Relaxed structures from a DFT study of O on Se's site in free-standing monolayer 1T-HfSe2

They can include metastable forms and reference structures, such as a clean host or a free molecule. Learned potentials proposed many of the starting structures, and made any amorphous part.

A slab (Hf36OSe71, charge +2), relaxed in r2SCAN+rVV10:
108
Lattice="22.5286 0 0 -11.2643 19.5103 0 0 0 19" pbc="T T F"
Se 21.104 1.571 7.701
Se -0.196 3.699 7.707
Se 2.044 0.986 7.964
Se 5.665 1.065 8.027
Se 9.399 1.093 8.027
Se 13.158 1.125 8.036
Se 3.649 4.267 8.035
Se 7.497 4.321 8.032
Se 5.605 7.541 8.023
Se -0.024 10.802 8.016
Se 3.767 10.805 7.968
Se 7.52 10.823 8.015
Se -5.634 14.065 8.037
Se -1.897 14.076 7.996
Se 1.883 14.077 7.958
Se 5.66 14.082 7.955
Se 9.41 14.124 8.007
Se 13.149 14.098 8.028
Se -7.477 17.317 8.025
Se -3.755 17.336 8.021
Se -0.006 17.355 7.985
Se 3.767 17.371 7.992
Se 11.272 17.462 8.021
Se 16.982 1.101 8.138
Se 11.286 4.334 8.08
Se 15.072 4.332 8.146
Se 1.777 7.509 8.077
Se 9.393 7.567 8.053
Se 13.174 7.565 8.112
Se -3.782 10.795 8.059
Se 11.281 10.832 8.051
Se 15.032 10.812 8.09
Se 7.524 17.46 8.05
Se -1.849 7.499 8.163
Se 16.926 7.539 8.157
Se 18.872 4.279 8.267
Hf 1.928 9.796 9.527
Hf -0.001 13.01 9.517
Hf 3.763 12.997 9.513
Hf -1.866 16.247 9.549
Hf 5.618 16.187 9.502
Hf -9.376 16.265 9.548
Hf 1.87 16.251 9.501
Hf 9.429 16.293 9.544
Hf 14.938 0.01 9.569
Hf 0.12 0.145 9.601
Hf 1.81 3.07 9.606
Hf 5.629 3.23 9.557
Hf 9.388 3.247 9.61
Hf 3.743 6.444 9.568
Hf 7.498 6.485 9.593
Hf 11.256 6.502 9.638
Hf 5.65 9.728 9.573
Hf 9.392 9.748 9.589
Hf -1.932 9.813 9.598
Hf 13.134 9.757 9.641
Hf -3.768 13.023 9.591
Hf 7.538 12.999 9.562
Hf 11.27 13.018 9.584
Hf 15.019 13.002 9.617
Hf -5.617 16.245 9.593
Hf -7.449 19.469 9.603
Hf -3.74 19.496 9.589
Hf -0.026 19.506 9.573
Hf 13.14 3.263 9.668
Hf 16.905 3.267 9.718
Hf 15.012 6.503 9.714
Hf 18.76 6.481 9.732
Hf 16.882 9.744 9.686
Hf -0.003 6.739 9.827
Hf 7.301 19.39 9.798
Hf -1.746 3.171 9.882
O 0.063 2.125 10.332
Se 3.711 2.128 11.146
Se 7.479 2.16 11.143
Se 1.799 5.27 11.074
Se 5.59 5.386 11.137
Se 3.737 8.644 11.102
Se 7.492 8.661 11.14
Se -1.846 11.935 11.138
Se 1.893 11.926 11.087
Se 5.626 11.926 11.087
Se 9.382 11.94 11.133
Se -7.527 15.2 11.143
Se -3.722 15.161 11.142
Se 0.026 15.161 11.087
Se 3.76 15.16 11.073
Se 7.52 15.201 11.081
Se 11.263 15.223 11.123
Se -1.848 18.402 11.135
Se 1.882 18.39 11.116
Se -9.382 18.474 11.14
Se 9.468 18.559 11.054
Se 11.247 2.138 11.167
Se 15.013 2.122 11.209
Se 18.869 2.087 11.245
Se 9.357 5.408 11.168
Se 13.12 5.409 11.229
Se -3.726 8.689 11.23
Se 11.242 8.678 11.181
Se 15.008 8.683 11.237
Se 0.029 8.788 11.248
Se -5.624 11.947 11.182
Se 13.127 11.948 11.168
Se 5.542 18.337 11.219
Se -5.581 18.393 11.164
Se -1.768 5.362 11.259
Se 16.905 5.404 11.299

A slab (Hf36OSe71, charge +2), relaxed in r2SCAN+rVV10:
108
Lattice="22.5286 0 0 -11.2643 19.5103 0 0 0 19" pbc="T T F"
Se 1.947 1.045 7.838
Se 20.584 1.045 7.834
Se 0.002 4.415 7.837
Se 5.654 1.083 7.988
Se 9.39 1.081 8.035
Se 13.136 1.081 8.032
Se 16.874 1.082 7.981
Se 3.719 4.314 7.96
Se 7.504 4.332 8.013
Se 11.263 4.33 8.03
Se 15.024 4.332 8.008
Se 18.811 4.315 7.956
Se -1.886 7.608 7.984
Se 1.888 7.607 7.985
Se 5.627 7.584 8.012
Se 9.384 7.586 8.025
Se 13.142 7.586 8.023
Se 16.902 7.585 8.008
Se -3.754 10.845 8.032
Se 0 10.847 8.035
Se 3.754 10.844 8.033
Se 7.504 10.841 8.03
Se 11.264 10.84 8.023
Se 15.023 10.842 8.028
Se -5.627 14.089 8.033
Se -1.877 14.092 8.049
Se 1.876 14.091 8.049
Se 5.627 14.088 8.031
Se 9.387 14.096 8.008
Se 13.142 14.097 8.009
Se -7.497 17.325 7.986
Se -3.749 17.339 8.037
Se -0.001 17.342 8.049
Se 3.748 17.338 8.033
Se 7.497 17.323 7.982
Se 11.265 17.384 7.956
Hf 0 0.162 9.447
Hf -1.737 3.171 9.448
Hf 3.746 0.006 9.504
Hf 18.782 0.005 9.497
Hf 1.737 3.171 9.451
Hf 5.588 3.252 9.534
Hf 16.94 3.251 9.527
Hf -3.732 6.466 9.528
Hf 0.001 6.493 9.502
Hf 3.734 6.466 9.532
Hf -9.409 16.297 9.53
Hf 9.408 16.297 9.528
Hf 7.502 0.006 9.589
Hf 11.264 0.004 9.605
Hf 15.026 0.006 9.584
Hf 9.376 3.251 9.589
Hf 13.152 3.251 9.585
Hf 7.497 6.496 9.572
Hf 11.265 6.501 9.582
Hf 15.034 6.496 9.567
Hf -5.627 9.746 9.585
Hf -1.879 9.746 9.585
Hf 1.879 9.746 9.587
Hf 5.626 9.746 9.587
Hf 9.384 9.757 9.582
Hf 13.144 9.757 9.581
Hf -7.515 13.017 9.586
Hf -3.758 13.005 9.604
Hf 0 13.003 9.608
Hf 3.758 13.005 9.604
Hf 7.515 13.017 9.585
Hf 11.264 13.023 9.567
Hf -5.641 16.262 9.588
Hf -1.881 16.26 9.609
Hf 1.88 16.26 9.607
Hf 5.64 16.262 9.584
O 0 2.168 10.081
Se 3.646 2.177 11.049
Se 18.882 2.177 11.043
Se -1.832 5.321 11.045
Se 1.831 5.321 11.047
Se -9.451 18.515 11.046
Se 9.449 18.515 11.043
Se 7.47 2.182 11.126
Se 11.266 2.179 11.149
Se 15.059 2.182 11.121
Se 5.6 5.402 11.113
Se 9.377 5.422 11.14
Se 13.153 5.422 11.137
Se 16.928 5.401 11.107
Se -3.747 8.63 11.122
Se 0 8.628 11.115
Se 3.747 8.631 11.124
Se 7.506 8.662 11.14
Se 11.265 8.672 11.141
Se 15.022 8.66 11.136
Se -5.642 11.917 11.148
Se 5.642 11.918 11.148
Se 9.394 11.932 11.137
Se 13.134 11.931 11.137
Se -7.542 15.202 11.123
Se 7.541 15.203 11.121
Se 11.263 15.212 11.108
Se -5.671 18.448 11.117
Se 5.671 18.449 11.112
Se -1.881 11.909 11.157
Se 1.881 11.91 11.157
Se -3.768 15.179 11.158
Se 0.001 15.175 11.166
Se 3.769 15.18 11.156
Se -1.887 18.436 11.159
Se 1.889 18.437 11.156

A slab (Hf36OSe71), relaxed in r2SCAN+rVV10:
108
Lattice="22.5286 0 0 -11.2643 19.5103 0 0 0 19" pbc="T T F"
Se 1.951 1.042 7.831
Se 20.577 1.042 7.831
Se 0 4.422 7.831
Se 5.658 1.085 7.995
Se 9.392 1.085 8.05
Se 16.869 1.085 7.995
Se 3.724 4.318 7.963
Se 7.507 4.337 8.031
Se 15.021 4.337 8.032
Se 18.804 4.318 7.963
Se -1.892 7.611 7.995
Se 1.891 7.611 7.995
Se 5.632 7.585 8.031
Se 16.896 7.585 8.032
Se -3.759 10.843 8.05
Se 0 10.846 8.047
Se 3.759 10.844 8.05
Se -5.631 14.086 8.05
Se 9.389 14.092 8.032
Se 13.139 14.092 8.032
Se -7.497 17.319 7.996
Se -3.749 17.339 8.047
Se 3.749 17.339 8.047
Se 7.497 17.319 7.996
Se 11.264 17.377 7.963
Se 13.136 1.085 8.05
Se 11.264 4.335 8.056
Se 9.387 7.588 8.055
Se 13.141 7.588 8.055
Se 7.509 10.84 8.056
Se 11.264 10.839 8.056
Se 15.019 10.84 8.056
Se -1.878 14.091 8.06
Se 1.878 14.091 8.061
Se 5.63 14.086 8.051
Se 0 17.343 8.06
Hf 0 0.16 9.434
Hf -1.738 3.172 9.436
Hf 1.737 3.173 9.436
Hf 3.747 0.004 9.501
Hf 18.781 0.005 9.5
Hf 5.589 3.251 9.54
Hf 16.938 3.252 9.54
Hf -3.733 6.467 9.54
Hf 0.001 6.496 9.5
Hf 3.734 6.468 9.539
Hf -9.408 16.295 9.541
Hf 9.407 16.296 9.54
Hf 7.504 0.004 9.596
Hf 11.264 0.003 9.615
Hf 15.025 0.005 9.596
Hf 9.376 3.251 9.606
Hf 13.151 3.251 9.607
Hf 7.497 6.496 9.596
Hf 11.265 6.501 9.612
Hf 15.032 6.497 9.596
Hf -5.626 9.747 9.606
Hf -1.879 9.748 9.596
Hf 1.878 9.749 9.596
Hf 5.626 9.748 9.606
Hf 9.385 9.756 9.612
Hf 13.143 9.757 9.612
Hf -7.514 13.017 9.606
Hf -3.757 13.006 9.614
Hf 0 13.004 9.614
Hf 3.757 13.006 9.615
Hf 7.514 13.017 9.607
Hf 11.264 13.022 9.597
Hf -5.639 16.262 9.596
Hf -1.88 16.26 9.614
Hf 1.879 16.26 9.614
Hf 5.638 16.262 9.597
O 0 2.17 10.064
Se 3.635 2.177 11.044
Se 18.894 2.177 11.043
Se -1.825 5.312 11.043
Se 1.825 5.312 11.043
Se -9.455 18.526 11.043
Se 9.455 18.526 11.043
Se 7.463 2.179 11.134
Se 15.065 2.179 11.134
Se 5.593 5.398 11.12
Se 16.935 5.397 11.121
Se -3.742 8.626 11.134
Se 0 8.623 11.118
Se 3.741 8.626 11.133
Se -7.542 15.209 11.134
Se 7.542 15.209 11.135
Se 11.264 15.22 11.122
Se -5.675 18.451 11.118
Se 5.674 18.451 11.119
Se 11.264 2.175 11.163
Se 9.374 5.418 11.16
Se 13.154 5.418 11.16
Se 7.501 8.661 11.16
Se 11.264 8.671 11.168
Se 15.027 8.661 11.16
Se -5.638 11.92 11.163
Se -1.879 11.909 11.163
Se 1.878 11.909 11.164
Se 5.638 11.919 11.163
Se 9.392 11.935 11.161
Se 13.137 11.935 11.16
Se -3.768 15.181 11.163
Se 0 15.175 11.169
Se 3.767 15.181 11.164
Se -1.889 18.435 11.163
Se 1.888 18.435 11.164

A slab (Hf36OSe71, charge +1, net moment 1 μB), relaxed in r2SCAN+rVV10:
108
Lattice="22.5286 0 0 -11.2643 19.5103 0 0 0 19" pbc="T T F"
Se 1.951 1.043 7.826
Se 20.578 1.043 7.825
Se 0 4.42 7.827
Se 5.66 1.085 7.993
Se 16.868 1.085 7.992
Se 3.726 4.318 7.96
Se 7.51 4.337 8.035
Se 15.019 4.337 8.034
Se 18.803 4.319 7.961
Se -1.892 7.611 7.991
Se 1.892 7.611 7.99
Se 5.634 7.585 8.031
Se 16.895 7.586 8.032
Se 0 10.848 8.046
Se 3.759 10.844 8.048
Se -5.63 14.085 8.049
Se 5.629 14.085 8.048
Se 9.388 14.09 8.026
Se 13.141 14.09 8.027
Se -7.495 17.32 7.99
Se -3.747 17.34 8.048
Se 3.747 17.339 8.047
Se 7.495 17.319 7.988
Se 11.264 17.377 7.955
Se 9.394 1.086 8.055
Se 13.134 1.086 8.054
Se 11.264 4.335 8.063
Se 9.388 7.587 8.059
Se 13.14 7.587 8.059
Se -3.759 10.844 8.05
Se 7.509 10.839 8.056
Se 11.264 10.836 8.055
Se 15.02 10.839 8.057
Se -1.878 14.092 8.063
Se 1.877 14.092 8.062
Se 0 17.345 8.065
Hf 0 0.161 9.43
Hf -1.738 3.172 9.435
Hf 1.738 3.172 9.434
Hf 3.747 0.005 9.497
Hf 18.782 0.005 9.495
Hf 5.589 3.252 9.54
Hf 16.939 3.252 9.54
Hf -3.732 6.467 9.539
Hf 0 6.495 9.497
Hf 3.733 6.467 9.537
Hf -9.408 16.296 9.534
Hf 9.408 16.296 9.533
Hf 7.503 0.005 9.598
Hf 11.264 0.003 9.623
Hf 15.025 0.005 9.598
Hf 9.376 3.251 9.615
Hf 13.152 3.251 9.614
Hf 7.496 6.496 9.6
Hf 11.265 6.501 9.619
Hf 15.033 6.496 9.599
Hf -5.626 9.747 9.609
Hf -1.879 9.748 9.596
Hf 1.879 9.748 9.595
Hf 5.626 9.747 9.607
Hf 9.385 9.757 9.615
Hf 13.144 9.757 9.615
Hf -7.514 13.017 9.607
Hf -3.757 13.006 9.618
Hf 0 13.004 9.618
Hf 3.757 13.006 9.617
Hf 7.514 13.017 9.606
Hf 11.264 13.023 9.592
Hf -5.64 16.262 9.596
Hf -1.88 16.261 9.619
Hf 1.88 16.261 9.619
Hf 5.639 16.262 9.594
O 0 2.168 10.062
Se 3.636 2.177 11.042
Se 18.892 2.176 11.041
Se -1.826 5.314 11.041
Se 1.826 5.314 11.04
Se -9.455 18.523 11.038
Se 9.454 18.523 11.037
Se 7.462 2.18 11.139
Se 15.066 2.18 11.138
Se 5.592 5.398 11.123
Se 16.936 5.397 11.124
Se -3.742 8.626 11.136
Se 0 8.622 11.118
Se 3.742 8.626 11.134
Se -7.544 15.209 11.133
Se 7.544 15.209 11.132
Se 11.264 15.22 11.117
Se -5.677 18.451 11.119
Se 5.677 18.451 11.117
Se 11.265 2.176 11.172
Se 9.373 5.419 11.169
Se 13.156 5.419 11.168
Se 7.501 8.662 11.165
Se 11.264 8.673 11.175
Se 15.027 8.661 11.166
Se -5.64 11.92 11.166
Se -1.879 11.908 11.167
Se 1.88 11.908 11.166
Se 5.639 11.92 11.165
Se 9.393 11.937 11.161
Se 13.135 11.937 11.162
Se -3.77 15.181 11.167
Se 0 15.175 11.175
Se 3.77 15.181 11.166
Se -1.891 18.436 11.17
Se 1.891 18.435 11.17

A slab (Hf36OSe71), relaxed in HSE06:
108
Lattice="22.623 0 0 -11.3115 19.5921 0 0 0 19" pbc="T T F"
Se 1.963 1.044 7.825
Se 20.659 1.044 7.826
Se 0 4.444 7.826
Se 5.683 1.088 7.992
Se 9.432 1.089 8.049
Se 13.191 1.089 8.049
Se 16.94 1.088 7.994
Se 3.739 4.336 7.958
Se 18.884 4.336 7.958
Se 7.539 4.356 8.028
Se 15.084 4.355 8.028
Se -1.898 7.643 7.994
Se 1.898 7.643 7.994
Se 5.655 7.617 8.029
Se 16.967 7.617 8.029
Se -3.774 10.889 8.05
Se 0 10.893 8.049
Se -5.653 14.144 8.049
Se 9.428 14.15 8.028
Se 13.195 14.15 8.027
Se -7.526 17.392 7.992
Se -3.763 17.411 8.047
Se 3.764 17.411 8.048
Se 7.527 17.392 7.993
Se 11.311 17.451 7.957
Se 11.312 4.353 8.054
Se 9.427 7.62 8.052
Se 13.196 7.619 8.052
Se 3.774 10.889 8.051
Se 7.54 10.885 8.055
Se 11.312 10.883 8.052
Se 15.083 10.885 8.054
Se -1.885 14.15 8.063
Se 1.885 14.15 8.064
Se 5.653 14.144 8.05
Se 0 17.415 8.063
Hf 0 0.167 9.427
Hf -1.745 3.185 9.426
Hf 1.743 3.184 9.426
Hf 3.765 0.003 9.502
Hf 18.859 0.004 9.503
Hf 5.612 3.264 9.535
Hf 17.008 3.266 9.536
Hf -3.749 6.494 9.536
Hf 0.002 6.525 9.503
Hf 3.75 6.494 9.537
Hf -9.449 16.364 9.534
Hf 9.448 16.366 9.535
Hf 7.536 0.004 9.596
Hf 11.312 0.003 9.616
Hf 15.087 0.005 9.597
Hf 9.415 3.264 9.605
Hf 13.206 3.264 9.605
Hf 7.529 6.523 9.593
Hf 11.312 6.529 9.61
Hf 15.095 6.524 9.594
Hf -5.65 9.788 9.606
Hf -1.887 9.79 9.597
Hf 1.887 9.79 9.598
Hf 5.65 9.788 9.607
Hf 9.424 9.797 9.61
Hf 13.198 9.798 9.61
Hf -7.546 13.071 9.605
Hf -3.773 13.06 9.617
Hf 0 13.059 9.619
Hf 3.773 13.06 9.618
Hf 7.546 13.072 9.606
Hf 11.311 13.076 9.592
Hf -5.663 16.329 9.596
Hf -1.888 16.328 9.618
Hf 1.888 16.328 9.618
Hf 5.663 16.329 9.597
O 0 2.177 10.042
Se 3.649 2.187 11.04
Se 18.974 2.188 11.04
Se -1.834 5.331 11.04
Se 1.833 5.332 11.041
Se -9.496 18.604 11.039
Se 9.496 18.603 11.04
Se 7.493 2.189 11.133
Se 15.129 2.19 11.134
Se 5.617 5.419 11.119
Se 17.006 5.42 11.119
Se -3.758 8.66 11.134
Se 0 8.659 11.121
Se 3.758 8.66 11.135
Se -7.576 15.273 11.132
Se 7.576 15.273 11.134
Se 11.312 15.284 11.118
Se -5.697 18.528 11.12
Se 5.697 18.528 11.121
Se 11.311 2.185 11.164
Se 9.413 5.441 11.159
Se 13.21 5.441 11.159
Se 7.534 8.697 11.16
Se 11.312 8.707 11.168
Se 15.09 8.697 11.16
Se -5.663 11.969 11.164
Se -1.888 11.958 11.167
Se 1.887 11.958 11.168
Se 5.663 11.969 11.165
Se 9.432 11.985 11.16
Se 13.191 11.985 11.159
Se -3.784 15.244 11.167
Se 0 15.239 11.175
Se 3.784 15.244 11.168
Se -1.897 18.513 11.167
Se 1.897 18.513 11.167

A slab (Hf36OSe71, charge -1, net moment 1 μB), relaxed in r2SCAN+rVV10:
108
Lattice="22.5286 0 0 -11.2643 19.5103 0 0 0 19" pbc="T T F"
Se 1.951 1.044 7.833
Se 20.581 1.045 7.835
Se 0.001 4.421 7.832
Se 5.659 1.085 7.995
Se 9.393 1.086 8.045
Se 13.139 1.086 8.048
Se 16.873 1.086 7.994
Se 3.723 4.318 7.966
Se 7.507 4.338 8.024
Se 15.024 4.338 8.025
Se 18.807 4.318 7.967
Se -1.891 7.611 7.992
Se 1.892 7.612 7.994
Se 5.631 7.586 8.027
Se 13.143 7.589 8.049
Se 16.9 7.586 8.031
Se -3.758 10.845 8.042
Se 0.001 10.848 8.046
Se 3.759 10.845 8.042
Se 11.266 10.841 8.046
Se -5.63 14.087 8.044
Se 5.633 14.088 8.048
Se 9.39 14.095 8.029
Se 13.142 14.096 8.032
Se -7.498 17.321 7.99
Se -3.748 17.341 8.045
Se 3.751 17.341 8.046
Se 7.5 17.322 7.992
Se 11.265 17.381 7.968
Se 11.266 4.336 8.053
Se 9.389 7.589 8.052
Se 7.51 10.842 8.054
Se 15.022 10.842 8.055
Se -1.876 14.092 8.058
Se 1.879 14.092 8.055
Se 0.001 17.344 8.052
Hf 0.002 0.16 9.438
Hf -1.738 3.174 9.44
Hf 1.739 3.173 9.44
Hf 3.749 0.001 9.503
Hf 18.782 0.004 9.504
Hf 5.592 3.252 9.54
Hf 16.937 3.253 9.542
Hf -3.733 6.47 9.542
Hf 0 6.5 9.501
Hf 3.735 6.47 9.54
Hf -9.407 16.295 9.543
Hf 9.408 16.295 9.543
Hf 7.505 0.004 9.593
Hf 11.265 0.001 9.612
Hf 15.025 0.005 9.594
Hf 9.378 3.251 9.603
Hf 13.152 3.251 9.603
Hf 7.498 6.498 9.593
Hf 11.266 6.503 9.608
Hf 15.032 6.499 9.594
Hf -5.625 9.749 9.605
Hf 5.627 9.749 9.604
Hf -1.878 9.751 9.594
Hf 1.878 9.75 9.594
Hf 9.387 9.757 9.608
Hf 13.145 9.758 9.608
Hf -7.513 13.017 9.605
Hf -3.756 13.006 9.612
Hf 0 13.005 9.612
Hf 3.757 13.007 9.612
Hf 7.515 13.017 9.605
Hf 11.265 13.021 9.594
Hf -5.637 16.26 9.594
Hf -1.88 16.26 9.612
Hf 1.88 16.26 9.613
Hf 5.639 16.261 9.595
O 0 2.168 10.071
Se 3.636 2.176 11.049
Se -1.825 5.314 11.045
Se 1.826 5.314 11.046
Se -9.454 18.524 11.046
Se 9.456 18.525 11.05
Se 7.464 2.178 11.132
Se 15.063 2.178 11.133
Se 18.894 2.177 11.051
Se 5.595 5.398 11.119
Se 16.933 5.398 11.125
Se -3.743 8.627 11.133
Se 0 8.625 11.125
Se 3.742 8.626 11.132
Se -7.541 15.206 11.134
Se 7.54 15.206 11.134
Se 11.264 15.216 11.129
Se -5.672 18.449 11.122
Se 5.672 18.45 11.119
Se 11.264 2.175 11.166
Se 9.375 5.418 11.159
Se 13.153 5.418 11.157
Se 7.503 8.661 11.163
Se 11.264 8.67 11.164
Se 15.026 8.661 11.164
Se -5.638 11.919 11.161
Se -1.878 11.91 11.165
Se 1.878 11.909 11.162
Se 5.638 11.919 11.164
Se 9.392 11.933 11.158
Se 13.137 11.933 11.162
Se -3.767 15.18 11.168
Se -0.001 15.174 11.167
Se 3.767 15.18 11.168
Se -1.889 18.434 11.161
Se 1.889 18.435 11.165

A slab (Hf36OSe71, charge -2), relaxed in r2SCAN+rVV10:
108
Lattice="22.5286 0 0 -11.2643 19.5103 0 0 0 19" pbc="T T F"
Se 1.953 1.043 7.826
Se 20.581 1.043 7.827
Se 0.002 4.422 7.825
Se 5.663 1.086 7.991
Se 9.395 1.087 8.046
Se 13.139 1.087 8.048
Se 16.871 1.087 7.991
Se 3.727 4.32 7.965
Se 7.511 4.338 8.028
Se 15.023 4.338 8.028
Se 18.806 4.32 7.966
Se -1.891 7.613 7.99
Se 1.895 7.614 7.991
Se 5.634 7.588 8.028
Se 16.9 7.588 8.03
Se -3.757 10.845 8.046
Se 3.761 10.845 8.046
Se -5.629 14.087 8.047
Se 5.634 14.087 8.049
Se 9.391 14.094 8.03
Se 13.143 14.094 8.032
Se -7.495 17.319 7.991
Se 7.499 17.319 7.991
Se 11.266 17.379 7.967
Se 11.267 4.337 8.061
Se 9.391 7.591 8.054
Se 13.143 7.59 8.053
Se 0.002 10.849 8.05
Se 7.512 10.842 8.061
Se 11.267 10.84 8.053
Se 15.022 10.842 8.062
Se -1.874 14.093 8.06
Se 1.879 14.093 8.059
Se -3.745 17.34 8.051
Se 0.002 17.343 8.058
Se 3.75 17.34 8.051
Hf 0.002 0.16 9.433
Hf -1.738 3.174 9.432
Hf 1.741 3.173 9.433
Hf 3.753 0.004 9.5
Hf 18.78 0.004 9.501
Hf 5.595 3.254 9.541
Hf 16.938 3.254 9.543
Hf -3.733 6.471 9.543
Hf 0.002 6.501 9.5
Hf 3.737 6.471 9.541
Hf -9.404 16.295 9.545
Hf 9.409 16.294 9.545
Hf 7.507 0.005 9.597
Hf 11.266 0.003 9.618
Hf 15.026 0.005 9.597
Hf 9.38 3.252 9.609
Hf 13.153 3.252 9.61
Hf 7.5 6.499 9.598
Hf 11.267 6.504 9.616
Hf 15.033 6.499 9.599
Hf -5.624 9.75 9.611
Hf 5.628 9.75 9.61
Hf -1.876 9.751 9.597
Hf 1.88 9.751 9.597
Hf 9.388 9.758 9.617
Hf 13.146 9.758 9.617
Hf -7.511 13.017 9.611
Hf -3.754 13.008 9.618
Hf 0.002 13.006 9.619
Hf 3.758 13.008 9.618
Hf 7.515 13.017 9.611
Hf 11.267 13.022 9.6
Hf -5.635 16.262 9.598
Hf -1.877 16.261 9.619
Hf 1.881 16.261 9.619
Hf 5.639 16.262 9.598
O 0.002 2.17 10.065
Se 3.636 2.178 11.047
Se 18.898 2.179 11.048
Se -1.823 5.312 11.046
Se 1.827 5.312 11.046
Se -9.453 18.529 11.047
Se 9.458 18.529 11.048
Se 7.465 2.181 11.135
Se 15.067 2.18 11.136
Se 5.595 5.398 11.127
Se 16.937 5.399 11.13
Se -3.739 8.627 11.136
Se 0.002 8.624 11.127
Se 3.743 8.626 11.135
Se -7.54 15.211 11.137
Se 7.544 15.21 11.137
Se 11.266 15.221 11.132
Se -5.672 18.452 11.127
Se 5.676 18.452 11.126
Se 11.266 2.177 11.173
Se 9.376 5.419 11.169
Se 13.156 5.419 11.168
Se 7.503 8.663 11.17
Se 11.266 8.672 11.172
Se 15.029 8.663 11.171
Se -5.636 11.921 11.172
Se -1.876 11.909 11.174
Se 1.88 11.909 11.172
Se 5.64 11.921 11.173
Se 9.393 11.936 11.169
Se 13.139 11.936 11.171
Se -3.766 15.183 11.175
Se 0.002 15.176 11.174
Se 3.77 15.183 11.175
Se -1.888 18.436 11.172
Se 1.892 18.436 11.174

A slab (Hf36OSe71), relaxed in rev-vdW-DF2:
108
Lattice="22.4991 0 0 -11.2495 19.4848 0 0 0 19" pbc="T T F"
Se 1.951 1.039 7.813
Se 20.548 1.039 7.812
Se 0 4.418 7.812
Se 3.719 4.312 7.938
Se 18.78 4.312 7.938
Se 11.25 17.354 7.938
Se 5.652 1.081 7.973
Se 9.38 1.081 8.027
Se 13.118 1.081 8.027
Se 16.846 1.082 7.973
Se 7.498 4.331 8.004
Se 11.25 4.328 8.028
Se 15.001 4.331 8.005
Se -1.888 7.602 7.973
Se 1.888 7.602 7.972
Se 5.626 7.575 8.004
Se 9.375 7.578 8.026
Se 13.124 7.577 8.026
Se 16.874 7.575 8.004
Se -3.752 10.831 8.027
Se 0 10.833 8.027
Se 3.752 10.831 8.027
Se 7.498 10.826 8.028
Se 11.25 10.825 8.026
Se 15.001 10.826 8.028
Se -5.621 14.068 8.027
Se -1.874 14.073 8.042
Se 1.875 14.073 8.043
Se 5.621 14.068 8.028
Se 9.377 14.073 8.005
Se 13.122 14.073 8.005
Se -7.485 17.296 7.973
Se -3.743 17.315 8.027
Se 0 17.319 8.043
Se 3.743 17.315 8.028
Se 7.485 17.295 7.973
Hf 0 0.153 9.434
Hf -1.741 3.171 9.436
Hf 1.741 3.171 9.437
Hf 3.743 0.003 9.497
Hf 18.756 0.005 9.496
Hf 5.584 3.247 9.532
Hf 16.913 3.248 9.532
Hf -3.729 6.461 9.532
Hf 0.001 6.489 9.496
Hf 3.731 6.461 9.531
Hf -9.395 16.271 9.533
Hf 9.394 16.272 9.533
Hf 7.495 0.004 9.593
Hf 11.25 0.002 9.612
Hf 15.005 0.004 9.594
Hf 9.365 3.246 9.597
Hf 13.133 3.246 9.598
Hf 7.488 6.487 9.586
Hf 11.25 6.493 9.6
Hf 15.012 6.488 9.587
Hf -5.619 9.735 9.597
Hf -1.876 9.736 9.593
Hf 1.876 9.736 9.593
Hf 5.619 9.735 9.597
Hf 9.373 9.743 9.6
Hf 13.126 9.743 9.6
Hf -7.503 12.999 9.598
Hf -3.752 12.989 9.612
Hf 0 12.987 9.615
Hf 3.752 12.989 9.613
Hf 7.504 12.999 9.598
Hf 11.249 13.004 9.587
Hf -5.631 16.239 9.593
Hf -1.878 16.239 9.615
Hf 1.877 16.239 9.615
Hf 5.631 16.24 9.594
O 0 2.166 10.071
Se 3.635 2.176 11.057
Se 7.455 2.179 11.145
Se 15.044 2.179 11.145
Se 18.864 2.176 11.057
Se -1.827 5.308 11.057
Se 1.828 5.308 11.056
Se 5.588 5.391 11.13
Se 16.911 5.391 11.131
Se -3.74 8.614 11.145
Se 0 8.611 11.133
Se 3.74 8.614 11.144
Se -7.534 15.186 11.145
Se 7.534 15.186 11.146
Se 11.25 15.197 11.132
Se -5.667 18.426 11.133
Se 5.667 18.427 11.133
Se -9.443 18.496 11.057
Se 9.442 18.496 11.056
Se 11.249 2.175 11.174
Se 9.363 5.412 11.167
Se 13.136 5.412 11.168
Se 7.493 8.65 11.167
Se 11.25 8.66 11.175
Se 15.006 8.65 11.168
Se -5.633 11.902 11.174
Se -1.878 11.893 11.18
Se 1.877 11.893 11.18
Se 5.633 11.902 11.175
Se 9.38 11.918 11.168
Se 13.119 11.918 11.168
Se -3.764 15.16 11.18
Se 0 15.155 11.188
Se 3.764 15.16 11.181
Se -1.887 18.412 11.18
Se 1.886 18.412 11.181
